Relaxed surfaces of GdBiFe2O6 (Pmn21)

Miller indices refer to the conventional cell with roughly a = 7.7 Å, b = 5.6 Å, c = 5.4 Å. A slab's termination, or an adsorbate's site, needn't be the most stable one. Unless it was free, the lattice is the bulk crystal's, which may come from another functional.

A (010) slab (4 Bi, 8 Fe, 4 Gd and 24 O atoms), relaxed in r2SCAN:
40
Lattice="5.3775 0 0 0 7.7138 0 0 0 26.0217" pbc="T T F"
O 3.686 2.139 7.891
O 3.686 5.572 7.885
Bi 2.789 0.005 8.298
O 0.554 3.853 8.6
Fe 5.265 2.066 8.89
Fe 5.263 5.64 8.883
Gd 2.747 3.861 9
O 4.828 7.712 8.963
O 1.628 1.466 9.814
O 1.628 6.247 9.814
O 4.344 2.321 10.55
O 4.344 5.392 10.548
Gd 0.16 -0.001 11.185
O 2.183 3.859 11.324
Fe 2.712 1.931 11.574
Fe 2.709 5.793 11.57
O 3.259 0.003 11.718
Bi 0.031 3.859 11.997
O 1.037 1.578 12.654
O 1.039 6.137 12.656
O 3.725 2.281 13.368
O 3.728 5.436 13.365
Bi 2.721 0.001 14.024
O 0.57 3.857 14.304
Fe 0.023 1.929 14.447
Fe 0.021 5.781 14.452
O 4.872 0.001 14.698
Gd 2.848 3.86 14.836
O 1.656 1.539 15.472
O 1.655 6.181 15.474
O 4.317 2.394 16.209
O 4.316 5.327 16.208
Gd 0.058 -0.001 17.022
Fe 2.576 1.794 17.132
O 2.139 3.862 17.059
Fe 2.574 5.934 17.138
O 3.242 0.007 17.422
Bi 0.1 3.855 17.723
O 0.997 1.721 18.132
O 0.997 6.002 18.136

A (110) slab (6 Bi, 12 Fe, 6 Gd and 36 O atoms), relaxed in r2SCAN:
60
Lattice="5.3775 0 0 0 9.5635 0 0 0 29.4695" pbc="T T F"
Bi 2.699 8.509 7.709
O 1.991 1.043 8.172
O 4.71 8.875 8.173
O 3.569 6.489 8.432
Fe 5.168 7.13 9.166
Fe 2.663 2.298 9.317
O 1.624 8.14 9.577
Gd 0.224 0.521 9.858
O 0.519 5.567 9.984
O 3.635 3.709 10.115
O 1.044 2.664 10.218
Gd 2.708 5.839 10.403
O 3.39 0.935 10.465
O 4.321 7.868 10.736
Fe 5.343 4.04 11.04
Fe 2.785 8.917 11.469
O 1.043 0.158 11.987
O 2.176 7.165 12.258
Bi 2.661 2.43 12.354
O 1.595 4.454 12.418
O 4.305 5.345 12.395
O 4.883 2.611 12.576
Bi 0.003 7.389 12.763
O 3.726 9.515 13.037
Fe 0.012 0.897 13.55
Fe 2.721 5.729 13.571
O 1.573 1.941 14.317
Gd 0.103 3.97 14.329
O 1.014 6.103 14.656
O 0.548 8.905 14.707
O 3.236 4.226 14.762
O 3.703 7.028 14.812
Gd 2.792 9.161 15.141
O 4.262 1.627 15.152
Fe 2.7 2.671 15.92
Fe 0.033 7.402 15.899
O 1.037 3.616 16.432
Bi 2.694 5.742 16.706
O 2.195 0.956 16.893
Bi 5.35 1.138 17.116
O 1.617 7.786 17.073
O 4.284 8.677 17.05
O 4.866 5.966 17.211
O 3.733 3.409 17.482
Fe 0.096 4.214 18.002
Fe 2.655 9.091 18.43
O 1.633 5.264 18.733
O 0.703 2.633 19.005
Gd 0.02 7.292 19.066
O 3.734 0.904 19.251
O 0.947 9.422 19.355
O 3.209 7.564 19.485
Gd 2.914 3.046 19.611
O 4.315 4.99 19.89
Fe 5.353 1.269 20.153
Fe 2.48 6.001 20.303
O 0.882 6.642 21.037
O 4.68 2.524 21.297
O 2.022 4.256 21.295
Bi 0.012 4.622 21.76

A (120) slab (8 Bi, 16 Fe, 8 Gd and 48 O atoms), relaxed in r2SCAN:
80
Lattice="5.3775 0 0 0 16.4319 0 0 0 27.8014" pbc="T T F"
Bi 2.685 15.769 7.7
O 3.552 13.644 7.837
O 4.686 16.011 8.263
Fe 5.148 14.052 8.732
O 1.97 1.233 8.757
O 3.631 10.433 8.983
O 0.484 12.289 9.061
O 1.592 14.901 9.378
Gd 2.666 12.417 9.5
Fe 5.22 10.699 9.921
Bi 2.758 8.567 10.09
Gd 0.227 0.255 10.214
Fe 2.661 2.114 10.191
O 4.322 14.343 10.439
O 3.686 6.366 10.454
O 4.819 8.767 10.677
O 3.39 0.494 10.929
O 1.615 10.453 10.991
O 1.06 2.213 11.205
Fe 5.257 6.82 11.325
O 3.651 3.217 11.383
O 4.351 11.466 11.445
Fe 2.814 15.126 11.447
O 2.206 13.197 11.674
O 0.549 5.087 11.836
O 1.637 7.704 12.011
O 1.043 15.708 12.147
Gd 2.776 5.228 12.182
Bi 0.072 13.411 12.298
Fe 0.004 3.305 12.414
Fe 2.748 11.495 12.567
Gd 0.166 9.563 12.754
O 4.336 7.181 12.986
Bi 2.703 1.504 13.128
O 3.764 15.271 13.127
O 3.283 9.743 13.322
O 4.911 1.493 13.498
O 1.046 11.528 13.664
O 1.568 3.339 13.849
Fe 2.715 7.899 13.876
Fe 0.026 16.045 13.925
O 4.256 4.173 13.953
O 3.734 12.416 14.137
O 2.222 6.019 14.304
O 0.594 14.201 14.479
Bi 0.014 6.008 14.673
O 1.076 8.673 14.674
O 1.648 0.331 14.816
Gd 2.854 14.381 15.047
Fe 0.059 12.45 15.234
Fe 2.693 4.207 15.388
Bi 2.761 10.533 15.502
Gd 0.088 2.284 15.62
O 3.732 8.235 15.655
O 4.326 16.24 15.791
O 3.238 2.425 15.967
O 4.895 10.747 16.127
O 0.963 4.295 16.419
Fe 0.125 8.818 16.354
O 1.662 12.479 16.357
Fe 2.569 0.692 16.477
O 3.749 5.299 16.597
O 4.305 13.491 16.81
O 0.702 7.018 16.873
O 2.131 15.177 17.125
O 0.998 1.146 17.348
O 1.634 9.602 17.362
Fe 5.35 5.398 17.611
Gd 2.916 7.257 17.587
Bi 0.07 15.377 17.711
Fe 2.532 13.245 17.88
Gd 5.356 11.527 18.3
O 4.282 9.043 18.422
O 3.174 11.655 18.74
O 0.943 13.511 18.818
O 4.659 6.279 19.044
Fe 2.46 9.893 19.068
O 1.998 7.934 19.538
O 0.864 10.301 19.963
Bi 5.375 8.175 20.1

A (210) slab (8 Bi, 16 Fe, 8 Gd and 48 O atoms), relaxed in r2SCAN:
80
Lattice="5.3775 0 0 0 13.6841 0 0 0 27.7669" pbc="T T F"
O 2.002 0.789 7.82
O 3.575 7.779 7.836
Bi 2.694 12.453 8.061
O 0.461 5.948 8.46
O 1.057 10.134 8.519
O 4.736 12.717 8.494
Fe 2.696 2.317 8.596
O 3.732 3.875 8.729
Gd 2.662 5.888 8.702
Fe 2.594 9.161 8.656
O 1.068 2.962 9.267
Bi 5.217 7.774 9.482
O 3.715 10.331 9.568
Gd 0.228 0.728 9.692
Fe 5.347 4.445 9.743
Fe 0.059 11.209 9.738
O 2.118 7.849 9.959
O 1.756 12.584 10.012
O 3.43 1.366 10.06
O 4.194 6.131 10.537
O 1.583 5.31 10.872
O 4.385 12.627 11.184
O 0.593 10.316 11.415
Fe 2.838 0.15 11.533
Bi 2.654 3.333 11.525
O 4.899 3.651 11.56
Fe 2.665 7.012 11.631
Gd 2.847 10.669 11.729
O 1.1 1.189 11.757
O 3.707 8.571 12.24
O 1.047 7.581 12.543
O 3.698 1.374 12.797
Gd 0.097 5.505 12.832
Fe 0.074 9.198 12.92
O 2.241 12.515 12.914
Fe 0.031 2.289 13.031
O 3.245 5.884 13.151
Bi 0.036 12.749 13.222
O 1.595 3.565 13.461
O 4.346 10.835 13.734
O 1.657 10.006 14.034
O 4.284 3.592 14.308
Bi 2.725 8.092 14.547
O 0.556 1.273 14.618
Fe 2.72 4.868 14.737
Fe 2.762 11.644 14.849
Gd 2.785 1.653 14.937
O 4.931 8.326 14.855
O 1.009 5.783 14.971
O 3.735 13.26 15.225
O 1.018 12.27 15.528
O 3.789 5.968 16.011
Gd 0.158 10.173 16.04
Fe 5.354 0.145 16.138
O 2.21 3.507 16.208
Bi 5.342 3.825 16.243
Fe 0.149 7.008 16.235
O 3.281 10.525 16.354
O 1.697 8.214 16.585
O 4.272 1.848 16.897
O 1.505 1.027 17.232
O 0.741 5.791 17.708
O 4.445 8.257 17.757
O 4.808 12.993 17.809
Fe 2.659 2.713 18.025
Fe 2.748 9.633 18.031
Gd 2.917 6.429 18.076
O 1.026 10.51 18.202
Bi 2.529 13.068 18.287
O 3.757 4.196 18.501
O 1.043 3.283 19.039
Gd 5.351 1.27 19.067
Fe 5.283 11.681 19.113
Fe 0.008 4.84 19.172
O 3.745 10.709 19.25
O 3.151 1.21 19.309
O 2.048 8.125 19.275
Bi 0.006 8.389 19.707
O 4.692 6.369 19.949
O 0.886 13.063 19.933
